Relaxed structures from a DFT study of these cases:
- an O vacancy near the interface of amorphous Al2O3 on amorphous In3GaZn2O8
- an O vacancy with added F near the interface of amorphous Al2O3 on amorphous In3GaZn2O8

They can include metastable forms and reference structures, such as a clean host or a free molecule. Learned potentials proposed many of the starting structures, and made any amorphous part.

A periodic cell (Al52Ga10In30O157Zn20, charge +1, net moment 1 μB), relaxed in r2SCAN:
269
Lattice="11 0 0 0 11 0 0 0 26.1985" pbc="T T T"
O 7.544 9.493 0.231
O 0.342 10.085 0.201
In 8.227 3.539 0.406
In 2.544 3.745 0.632
O 5.535 7.165 0.603
Zn 3.61 0.337 0.778
Zn 6.967 0.255 0.831
O 9.221 5.205 0.988
Ga 5.716 5.275 1.037
O 5.974 3.202 1.146
In 3.464 7.458 1.096
In 9.399 9.135 1.069
O 1.319 7.746 1.158
O 3.84 5.221 1.403
In 0.082 6.048 1.41
Zn 0.033 2.443 1.618
O 9.169 2.248 1.704
O 3.265 9.672 1.728
O 3.276 2.041 1.906
Zn 1.331 9.732 1.954
O 1.031 3.986 2.267
O 5.825 0.119 2.414
O 9.418 7.516 2.388
O 0.839 0.805 2.546
O 8.818 10.553 2.542
O 6.507 5.63 2.741
Zn 8.435 5.76 2.686
In 5.308 2.129 2.775
O 3.929 7.253 3.164
Zn 4.08 5.18 3.401
Ga 10.294 0.123 3.479
Ga 2.312 1.55 3.458
Zn 8.838 2.743 3.523
O 0.53 6.519 3.604
O 0.199 9.458 3.604
In 4.255 9.456 3.565
O 7.136 1.973 3.925
O 9.404 4.523 3.983
Ga 10.158 7.75 4.098
In 7.224 10.707 4.125
O 4.662 3.518 4.198
O 6.122 8.929 4.207
O 3.497 0.361 4.263
In 0.601 4.437 4.304
Zn 2.278 7.121 4.258
In 6.352 6.885 4.543
O 10.029 1.524 4.599
O 2.606 5.291 4.805
O 1.735 2.572 4.886
O 8.493 7.13 4.977
O 2.904 8.709 5.198
Zn 1.145 9.505 5.328
O 8.8 10.179 5.543
In 6.272 2.872 5.603
O 6.793 4.989 5.671
O 10.805 8.115 5.883
Zn 4.247 0.482 6.03
O 6.28 0.502 5.966
In 8.902 5.027 6.014
In 3.107 3.876 6.144
O 0.04 4.819 6.303
O 5.108 6.93 6.262
In 9.12 1.05 6.444
Zn 1.146 1.564 6.502
O 4.466 2.36 6.6
O 8.12 2.962 6.71
In 8.812 8.425 6.788
O 1.242 10.63 6.841
Zn 0.328 6.556 7.034
In 3.792 8.224 7.1
Zn 5.807 5.478 7.298
O 10.61 1.794 7.6
O 9.296 6.468 7.615
O 4.243 10.278 7.619
O 2.061 2.876 7.723
O 1.707 7.719 7.875
O 7.086 8.761 7.924
In 6.355 10.772 7.977
O 4.125 4.699 8.069
Ga 0.861 9.437 8.159
O 8.258 0.592 8.352
In 3.958 2.548 8.659
In 7.707 2.794 8.776
O 10.102 9.192 8.777
O 6.778 4.827 8.919
O 5.877 1.705 8.958
In 0.367 3.004 9.059
Zn 8.559 5.678 9.199
O 4.235 7.949 9.232
O 9.448 3.942 9.596
Zn 2.232 7.452 9.829
In 6.457 8.093 9.782
O 1.715 9.633 9.806
In 3.822 10.114 9.801
O 3.11 1.118 9.943
In 4.744 5.217 10.022
In 9.217 0.105 10.099
O 5.961 10.113 10.219
Ga 10.094 8.093 10.326
O 8.437 7.242 10.416
O 10.732 1.436 10.472
O 1.772 3.685 10.501
O 0.445 6.891 10.621
Zn 1.271 0.332 10.651
O 4.556 3.278 10.765
O 7.93 1.783 10.85
Zn 5.954 1.841 10.972
O 5.939 6.505 11.147
O 3.099 6.177 11.156
Ga 2.958 2.516 11.444
O 9.881 9.577 11.519
In 9.153 3.235 11.605
In 1.248 5.269 11.793
O 3.685 9.448 11.906
O 2.075 1.02 12.237
Zn 7.768 6.544 12.194
In 4.42 7.437 12.303
Zn 5.588 10.274 12.289
O 10.841 3.767 12.528
O 7.994 4.665 12.633
O 5.436 1.107 12.66
O 6.17 8.538 12.778
O 2.902 3.224 13.253
Ga 9.963 9.002 13.288
O 8.675 7.697 13.533
In 2.518 9.511 13.631
O 0.664 8.414 13.733
Ga 1.848 1.745 13.867
O 0.917 5.568 13.948
O 3.329 7.521 13.997
Ga 6.181 1.677 14.245
O 5.889 3.577 14.243
Al 10.942 4.128 14.231
O 8.052 2.257 14.323
Al 7.631 4.125 14.291
Zn 4.067 4.149 14.437
O 1.624 0.088 14.644
In 7.093 8.664 14.601
O 9.581 10.053 14.832
O 6.558 10.698 14.784
O 0.675 2.674 14.903
Al 0.826 7.05 14.868
O 9.446 4.464 15.088
O 7.285 5.629 15.35
In 9.261 1.049 15.524
O 3.15 9.341 15.738
O 4.105 5.693 15.794
O 10.262 7.233 15.785
Al 3.668 7.594 15.823
Al 8.964 5.998 15.947
O 5.654 7.675 15.932
O 5.367 1.579 16.05
O 1.958 6.826 16.172
O 3.023 3.47 16.294
Al 9.86 8.941 16.269
Al 1.961 10.498 16.339
Al 5.794 5.851 16.379
Al 6.239 0.097 16.477
O 8.143 8.472 16.572
Al 1.216 2.614 16.708
Al 2.407 5.158 16.67
O 2.107 1.128 16.95
O 0.358 9.718 16.927
O 7.928 0.364 16.99
O 10.416 2.028 16.982
Al 4.578 2.853 17.026
O 0.636 4.335 16.997
O 5.729 4.207 17.268
Al 9.802 3.659 17.449
O 5.542 9.799 17.41
O 8.906 5.221 17.546
Al 6.606 8.26 17.491
O 8.053 2.929 17.841
O 3.872 7.699 17.85
O 6.656 6.427 17.959
Al 7.274 4.507 18.129
O 2.64 10.23 18.228
Al 4.122 9.35 18.347
O 2.555 5.297 18.429
Al 7.927 1.306 18.481
O 4.191 2.058 18.524
Al 0.86 9.64 18.687
Al 2.547 1.124 18.777
O 1.443 2.628 18.764
Al 2.712 6.955 18.952
Al 1.126 4.417 19.143
O 6.441 0.639 19.172
O 10.22 3.554 19.225
O 1.339 8.013 19.157
O 6.858 8.566 19.247
O 10.176 9.145 19.29
O 0.831 0.262 19.523
O 9.326 0.949 19.483
Al 10.887 1.889 19.522
O 0.054 5.8 19.465
Al 7.222 6.841 19.718
O 7.515 4.785 19.884
Al 10.674 7.483 19.927
Al 5.057 1.569 20.023
Al 9.443 5.091 19.992
O 8.934 6.857 20.055
O 4.536 9.365 20.139
Al 6.369 10.004 20.309
Al 9.468 10.378 20.299
O 3.33 0.894 20.456
O 3.422 6.799 20.557
O 1.843 4.34 20.912
O 5.921 6.417 20.865
O 5.925 2.856 20.985
O 7.957 10.239 21.089
O 0.461 1.944 21.252
Al 6.126 4.663 21.331
Al 4.819 7.783 21.31
O 5.558 0.38 21.401
Al 0.963 0.233 21.475
O 2.05 9.835 21.529
Al 3.778 10.467 21.514
O 0.141 7.463 21.642
O 9.835 4.676 21.66
Al 2.941 5.528 21.667
O 10.418 10.444 21.748
O 6.165 8.802 21.968
Al 1.366 3.125 22.108
O 4.359 4.595 22.205
Al 6.506 1.688 22.328
Al 1.682 8.191 22.4
Al 0.102 5.793 22.558
O 3.615 8.33 22.577
O 8.165 2.305 22.697
Al 7.536 9.596 22.68
O 7.172 4.879 22.831
O 1.884 6.34 22.82
O 2.76 2.443 23.007
Al 8.799 4.104 22.982
O 0.636 4.079 23.346
O 3.963 10.931 23.311
O 1.017 0.459 23.425
Al 10.435 10.026 23.443
Al 4.137 3.425 23.521
O 8.965 8.923 23.483
O 7.005 0.102 23.574
O 5.574 2.405 23.694
O 9.813 5.909 23.803
Al 2.646 0.895 23.892
O 0.731 8.841 23.867
O 4.973 6.456 24.037
Al 6.519 5.782 24.233
Al 4.112 7.923 24.211
Al 8.545 1.537 24.279
Al 9.215 7.399 24.436
Al 5.393 10.811 24.367
O 9.829 0.348 24.575
O 9.325 3.373 24.605
O 7.517 7.133 24.843
O 5.354 9.105 24.819
Al 0.045 3.885 24.974
O 3.987 3.401 25.298
O 2.784 8.05 25.341
Al 0.524 0.631 25.372
O 2.337 0.641 25.566
Al 5.663 2.589 25.595
O 6.555 4.619 25.567
Al 0.995 8.425 25.628
O 7.443 1.797 25.658
O 5.168 0.776 25.838
O 10.239 7.789 25.807
Al 6.515 8.226 25.836
O 0.451 2.361 25.86
O 1 4.984 25.97

A periodic cell (Al52Ga10In30O157Zn20), relaxed in r2SCAN:
269
Lattice="11 0 0 0 11 0 0 0 26.1985" pbc="T T T"
O 7.557 9.501 0.222
O 0.351 10.087 0.193
In 8.218 3.554 0.416
In 2.55 3.744 0.64
O 5.53 7.172 0.587
Zn 3.627 0.339 0.784
Zn 7.015 0.271 0.849
O 9.227 5.216 0.975
Ga 5.716 5.284 1.036
O 5.979 3.204 1.139
In 3.461 7.464 1.098
In 9.409 9.133 1.071
O 1.317 7.748 1.151
O 3.843 5.227 1.398
In 0.093 6.041 1.422
Zn 0.031 2.434 1.628
O 9.164 2.257 1.699
O 3.268 9.673 1.725
O 3.276 2.043 1.902
Zn 1.335 9.74 1.958
O 1.029 3.985 2.261
O 5.835 0.129 2.398
O 9.425 7.516 2.384
O 8.82 10.566 2.525
O 0.839 0.801 2.55
O 6.515 5.638 2.726
Zn 8.443 5.764 2.687
In 5.312 2.131 2.776
O 3.922 7.254 3.16
Zn 4.089 5.189 3.406
Ga 10.287 0.115 3.497
Ga 2.315 1.549 3.462
Zn 8.839 2.745 3.527
O 0.534 6.514 3.597
O 0.199 9.454 3.599
In 4.251 9.451 3.573
O 7.137 1.976 3.925
O 9.408 4.527 3.977
Ga 10.162 7.744 4.1
In 7.222 10.711 4.128
O 4.672 3.526 4.187
O 6.131 8.927 4.18
O 3.515 0.367 4.253
In 0.605 4.431 4.307
Zn 2.278 7.12 4.272
In 6.364 6.888 4.549
O 10.032 1.534 4.595
O 2.607 5.288 4.797
O 1.743 2.574 4.886
O 8.501 7.132 4.973
O 2.904 8.714 5.196
Zn 1.142 9.505 5.334
O 8.821 10.184 5.52
In 6.271 2.878 5.606
O 6.795 4.997 5.669
O 10.816 8.107 5.877
Zn 4.248 0.484 6.035
O 6.282 0.498 5.964
In 8.906 5.022 6.019
In 3.106 3.896 6.165
O 0.046 4.821 6.301
O 5.096 6.929 6.25
In 9.123 1.054 6.447
Zn 1.16 1.565 6.508
O 4.463 2.364 6.594
O 8.12 2.967 6.707
In 8.827 8.433 6.795
O 1.241 10.631 6.844
Zn 0.328 6.554 7.049
In 3.792 8.225 7.108
Zn 5.812 5.494 7.302
O 10.616 1.809 7.587
O 9.3 6.465 7.612
O 4.242 10.28 7.621
O 2.064 2.88 7.731
O 1.712 7.718 7.88
O 7.085 8.763 7.91
In 6.358 10.775 7.984
O 4.128 4.7 8.067
Ga 0.862 9.437 8.166
O 8.26 0.604 8.356
In 3.96 2.547 8.662
In 7.703 2.801 8.78
O 10.102 9.173 8.766
O 6.778 4.837 8.921
O 5.873 1.704 8.965
In 0.362 3.007 9.061
Zn 8.563 5.684 9.203
O 4.236 7.945 9.242
O 9.45 3.951 9.603
Zn 2.238 7.446 9.836
In 6.466 8.086 9.776
O 1.711 9.636 9.814
In 3.817 10.118 9.805
O 3.098 1.123 9.95
In 4.75 5.224 10.026
In 9.176 0.106 10.136
O 5.962 10.11 10.219
Ga 10.104 8.093 10.33
O 8.448 7.24 10.429
O 10.705 1.446 10.476
O 1.764 3.683 10.512
O 0.456 6.89 10.634
Zn 1.24 0.332 10.654
O 4.55 3.282 10.774
O 7.915 1.802 10.868
Zn 5.949 1.865 10.989
O 3.107 6.174 11.174
O 5.954 6.498 11.171
Ga 2.947 2.509 11.441
O 9.912 9.57 11.536
In 9.171 3.236 11.607
In 1.25 5.268 11.804
O 3.691 9.448 11.915
O 2.058 1.014 12.242
Zn 7.776 6.536 12.201
In 4.43 7.438 12.309
Zn 5.599 10.276 12.268
O 10.85 3.762 12.559
O 5.441 1.104 12.678
O 8.034 4.665 12.679
O 6.176 8.547 12.795
O 2.91 3.211 13.261
Ga 9.976 8.986 13.296
O 8.687 7.681 13.56
In 2.526 9.512 13.634
O 0.677 8.411 13.766
Ga 1.849 1.741 13.87
O 0.927 5.561 13.981
O 3.341 7.525 14.011
Ga 6.193 1.666 14.259
O 5.899 3.57 14.265
Al 7.641 4.111 14.319
Al 10.951 4.124 14.257
O 8.061 2.255 14.36
Zn 4.078 4.143 14.429
In 7.109 8.671 14.605
O 1.632 0.086 14.656
O 9.59 10.043 14.846
O 6.58 10.703 14.808
O 0.69 2.671 14.925
Al 0.843 7.046 14.891
O 9.475 4.439 15.172
O 7.304 5.611 15.383
In 9.286 1.04 15.535
O 4.116 5.689 15.8
O 10.281 7.227 15.815
Al 3.682 7.597 15.827
O 3.167 9.345 15.755
O 5.667 7.67 15.942
Al 8.974 6.006 15.98
O 5.383 1.577 16.073
O 1.977 6.829 16.194
O 3.036 3.467 16.308
Al 9.873 8.937 16.279
Al 1.973 10.498 16.345
Al 5.801 5.847 16.39
Al 6.261 0.099 16.497
O 8.158 8.456 16.586
Al 1.236 2.613 16.723
Al 2.431 5.159 16.676
O 0.371 9.719 16.937
O 7.953 0.357 17.009
O 2.123 1.125 16.962
O 10.434 2.025 17.004
Al 4.589 2.851 17.037
O 0.658 4.338 17.018
O 5.731 4.208 17.289
Al 9.812 3.67 17.423
O 5.556 9.797 17.42
Al 6.616 8.256 17.496
O 8.92 5.237 17.587
O 8.063 2.936 17.832
O 3.888 7.698 17.862
O 6.661 6.426 17.972
Al 7.282 4.51 18.138
O 2.65 10.23 18.244
Al 4.133 9.35 18.349
O 2.574 5.298 18.438
Al 7.939 1.316 18.485
O 4.198 2.06 18.538
Al 0.872 9.644 18.695
Al 2.558 1.124 18.787
O 1.46 2.63 18.772
Al 2.721 6.957 18.956
Al 1.13 4.421 19.13
O 6.45 0.647 19.171
O 10.232 3.561 19.213
O 1.349 8.016 19.163
O 6.868 8.567 19.253
O 10.185 9.151 19.297
O 0.835 0.268 19.526
O 9.332 0.96 19.494
Al 10.894 1.897 19.512
O 0.066 5.808 19.462
Al 7.23 6.843 19.725
O 7.52 4.783 19.893
Al 10.681 7.487 19.928
Al 5.065 1.57 20.032
Al 9.453 5.094 19.974
O 8.942 6.86 20.058
O 4.545 9.367 20.142
Al 6.376 10.007 20.309
Al 9.476 10.387 20.302
O 3.334 0.895 20.468
O 3.428 6.805 20.563
O 1.843 4.349 20.913
O 5.927 6.417 20.868
O 5.936 2.855 20.991
O 7.964 10.243 21.088
O 0.465 1.951 21.249
Al 6.136 4.662 21.332
Al 4.828 7.784 21.316
O 5.567 0.379 21.399
Al 0.97 0.242 21.476
O 2.05 9.838 21.524
Al 3.782 10.463 21.519
O 9.846 4.68 21.647
O 0.145 7.469 21.642
Al 2.946 5.53 21.667
O 10.425 10.455 21.751
O 6.175 8.801 21.968
Al 1.367 3.133 22.107
O 4.364 4.595 22.2
Al 6.52 1.685 22.337
Al 1.686 8.198 22.4
Al 0.106 5.798 22.55
O 3.62 8.348 22.576
O 8.176 2.319 22.701
Al 7.539 9.605 22.68
O 7.179 4.889 22.831
O 1.889 6.347 22.819
O 2.762 2.454 23.007
Al 8.814 4.133 22.984
O 0.634 4.086 23.347
O 3.969 10.94 23.31
O 1.029 0.467 23.421
Al 10.439 10.034 23.445
Al 4.144 3.43 23.519
O 8.97 8.933 23.479
O 7 0.107 23.565
O 5.58 2.41 23.692
O 9.798 5.915 23.78
Al 2.655 0.906 23.894
O 0.737 8.849 23.863
O 4.976 6.468 24.009
Al 6.519 5.793 24.229
Al 4.116 7.932 24.21
Al 8.577 1.576 24.287
Al 9.213 7.407 24.429
Al 5.398 10.819 24.37
O 9.84 0.362 24.572
O 9.335 3.385 24.606
O 7.515 7.145 24.836
O 5.358 9.113 24.817
Al 0.058 3.883 24.982
O 3.991 3.406 25.295
O 2.786 8.052 25.335
Al 0.537 0.632 25.376
O 2.348 0.646 25.566
Al 5.666 2.588 25.594
O 6.555 4.633 25.563
Al 0.997 8.428 25.626
O 7.454 1.807 25.652
O 5.173 0.785 25.833
O 10.242 7.797 25.792
Al 6.519 8.239 25.837
O 0.455 2.36 25.863
O 1.01 4.988 25.967

A periodic cell (Al52Ga10In30O157Zn20, charge +1, net moment 1 μB), relaxed in r2SCAN:
269
Lattice="11 0 0 0 11 0 0 0 26.1985" pbc="T T T"
O 7.535 9.487 0.243
O 0.331 10.08 0.203
In 8.224 3.54 0.397
In 2.551 3.776 0.627
O 5.532 7.166 0.581
Zn 6.929 0.25 0.814
Zn 3.579 0.377 0.777
O 9.223 5.209 0.982
Ga 5.724 5.286 1.029
O 5.973 3.213 1.142
In 3.471 7.482 1.094
In 9.394 9.133 1.076
O 1.322 7.749 1.152
O 3.848 5.243 1.406
In 0.09 6.05 1.412
Zn 0.043 2.475 1.614
O 9.177 2.278 1.714
O 3.268 9.699 1.724
O 3.283 2.08 1.907
Zn 1.335 9.736 1.953
O 1.033 4.03 2.269
O 5.841 0.15 2.43
O 9.443 7.522 2.41
O 0.859 0.843 2.547
O 8.85 10.559 2.561
O 6.524 5.66 2.733
Zn 8.455 5.766 2.685
In 5.323 2.158 2.794
O 3.956 7.295 3.158
Zn 4.123 5.222 3.403
Ga 10.325 0.15 3.483
Ga 2.324 1.593 3.469
Zn 8.866 2.786 3.532
O 0.571 6.564 3.627
O 0.238 9.489 3.623
In 4.291 9.505 3.552
O 7.163 2.015 3.938
O 9.442 4.563 4.003
Ga 10.193 7.786 4.12
In 7.262 10.749 4.137
O 4.7 3.562 4.209
O 6.162 8.968 4.185
O 3.53 0.413 4.254
In 0.644 4.489 4.321
Zn 2.322 7.177 4.275
In 6.406 6.933 4.537
O 10.06 1.558 4.599
O 2.654 5.346 4.815
O 1.772 2.628 4.904
O 8.534 7.182 5.02
O 2.97 8.759 5.215
Zn 1.2 9.539 5.35
In 6.31 2.908 5.631
O 8.821 10.221 5.581
O 6.833 5.03 5.66
O 10.844 8.171 5.906
Zn 4.27 0.536 6.027
O 6.304 0.543 5.965
In 8.945 5.08 6.034
In 3.162 3.953 6.171
O 0.093 4.88 6.33
O 5.234 7.047 6.303
In 9.173 1.109 6.45
Zn 1.206 1.645 6.537
O 4.48 2.407 6.609
O 8.17 3.021 6.74
In 8.85 8.475 6.841
O 1.295 10.71 6.833
Zn 0.39 6.633 7.043
In 3.901 8.322 7.133
Zn 5.882 5.546 7.293
O 10.663 1.835 7.641
O 9.366 6.51 7.649
O 4.279 10.368 7.626
O 2.095 2.99 7.774
O 1.797 7.834 7.872
In 6.401 10.818 7.978
O 4.205 4.777 8.056
O 7.215 8.844 8.113
Ga 0.957 9.559 8.196
O 8.313 0.646 8.337
In 4 2.604 8.682
In 7.769 2.828 8.826
O 10.196 9.266 8.808
O 5.931 1.788 8.902
O 6.87 4.864 8.904
In 0.377 3.122 9.049
Zn 8.627 5.717 9.23
O 4.386 8.137 9.311
O 9.479 3.963 9.731
Zn 2.347 7.562 9.773
O 1.768 9.766 9.858
In 3.89 10.218 9.859
In 9.302 0.098 10.048
O 3.147 1.198 9.979
In 4.937 5.248 10.008
In 6.613 8.32 10.062
O 5.996 10.383 10.232
Ga 10.221 8.136 10.343
O 10.764 1.489 10.527
O 8.576 7.265 10.457
Zn 1.425 0.54 10.708
O 4.562 3.328 10.701
O 1.5 3.763 10.694
O 0.608 6.999 10.654
O 7.97 1.71 10.847
Zn 5.982 1.54 10.88
O 3.272 6.317 10.985
O 6.116 6.476 11.208
O 9.911 9.605 11.531
Ga 2.982 2.84 11.57
In 9.36 2.985 11.662
In 1.539 5.491 11.89
O 3.676 9.557 12.02
Zn 7.962 6.344 12.135
In 4.525 7.524 12.203
O 2.19 1.342 12.357
O 6.264 8.681 12.542
O 5.299 1.281 12.669
O 8.361 4.545 12.751
Zn 5.437 10.4 12.756
O 2.886 4.163 12.909
Ga 9.894 8.952 13.257
O 10.386 2.405 13.39
O 8.65 7.603 13.492
In 2.36 9.338 13.593
O 0.359 5.422 13.709
O 0.564 8.213 13.659
Ga 1.116 1.542 13.764
O 3.416 7.395 13.897
Ga 5.943 1.991 14.201
O 5.821 3.854 14.16
Al 7.638 4.128 14.336
Zn 4.036 4.569 14.275
O 7.784 2.29 14.438
Al 10.827 3.875 14.379
In 7.048 8.497 14.513
O 1.217 10.892 14.532
O 6.31 10.452 14.661
Al 0.579 6.834 14.775
O 9.46 9.973 14.787
O 1.211 2.939 14.92
In 9.139 1.026 15.368
O 9.431 4.312 15.382
O 7.31 5.628 15.384
O 2.969 9.261 15.631
O 10.173 7.168 15.827
Al 3.595 7.531 15.76
O 5.289 1.57 15.937
O 4.09 5.696 15.887
O 1.871 6.638 15.917
O 5.612 7.639 15.887
Al 8.912 5.956 16.111
Al 1.791 10.436 16.247
Al 6.116 0.025 16.301
Al 9.77 8.905 16.25
Al 5.79 5.82 16.417
O 3.055 3.467 16.475
O 8.084 8.409 16.556
O 10.44 2.013 16.685
Al 1.342 2.603 16.699
Al 2.398 5.109 16.692
O 7.8 0.308 16.84
O 2.102 1.033 16.855
O 0.257 9.663 16.922
Al 4.575 2.81 17.03
O 0.63 4.296 17.062
Al 9.786 3.587 17.323
O 5.751 4.144 17.256
O 5.455 9.786 17.36
Al 6.549 8.261 17.457
O 8.867 5.163 17.688
O 8.053 2.826 17.775
O 3.755 7.688 17.777
O 6.598 6.424 17.953
Al 7.261 4.366 18.164
O 2.57 10.162 18.197
Al 4.067 9.318 18.334
Al 7.887 1.19 18.377
O 2.505 5.305 18.438
O 4.206 1.925 18.483
Al 2.532 1.028 18.727
O 1.434 2.535 18.711
Al 0.802 9.584 18.673
Al 2.674 6.941 18.964
Al 1.065 4.367 19.074
O 1.281 7.962 19.144
O 6.443 0.573 19.178
O 10.204 3.467 19.15
O 6.825 8.559 19.212
O 10.124 9.086 19.285
O 9.317 0.862 19.36
O 0.795 0.201 19.511
Al 10.871 1.83 19.503
O 0.007 5.747 19.456
Al 7.177 6.828 19.685
O 7.46 4.687 19.892
Al 9.397 5.026 19.92
Al 10.617 7.427 19.919
Al 5.035 1.494 20.014
O 8.878 6.8 20.035
O 4.505 9.314 20.117
Al 6.348 9.972 20.299
Al 9.438 10.34 20.278
O 3.294 0.824 20.433
O 3.403 6.776 20.549
O 5.896 6.378 20.839
O 1.816 4.291 20.868
O 5.872 2.8 20.979
O 7.935 10.222 21.084
O 0.437 1.902 21.227
Al 6.1 4.618 21.312
Al 4.804 7.741 21.311
Al 0.944 0.191 21.447
O 5.521 0.324 21.397
O 2.012 9.784 21.514
Al 3.745 10.403 21.513
O 9.796 4.635 21.614
Al 2.907 5.481 21.629
O 0.095 7.431 21.629
O 10.389 10.426 21.729
O 6.158 8.761 21.945
Al 1.338 3.093 22.077
O 4.331 4.567 22.187
Al 6.477 1.646 22.319
Al 1.645 8.152 22.387
Al 0.064 5.757 22.515
O 3.6 8.325 22.562
O 8.136 2.278 22.681
Al 7.515 9.574 22.673
O 7.143 4.85 22.815
O 1.856 6.306 22.779
Al 8.769 4.074 22.947
O 2.73 2.42 22.994
O 0.604 4.051 23.313
O 3.929 10.906 23.309
O 0.989 0.424 23.409
Al 10.423 10.021 23.43
Al 4.113 3.398 23.504
O 8.95 8.916 23.479
O 6.975 0.084 23.562
O 5.548 2.373 23.686
O 9.796 5.891 23.777
Al 2.612 0.874 23.878
O 0.706 8.812 23.857
O 4.97 6.461 23.999
Al 6.51 5.774 24.211
Al 4.105 7.923 24.198
Al 8.531 1.535 24.272
Al 9.216 7.386 24.422
Al 5.364 10.812 24.362
O 9.808 0.34 24.569
O 9.301 3.363 24.582
O 7.512 7.124 24.826
O 5.35 9.103 24.807
Al 0.026 3.88 24.951
O 3.978 3.405 25.285
O 2.778 8.048 25.33
Al 0.494 0.628 25.375
O 2.309 0.649 25.556
Al 5.653 2.594 25.588
O 6.547 4.617 25.552
Al 0.984 8.416 25.62
O 7.43 1.795 25.653
O 5.151 0.775 25.839
O 10.228 7.778 25.807
Al 6.518 8.224 25.817
O 0.412 2.358 25.851
O 0.989 4.976 25.95
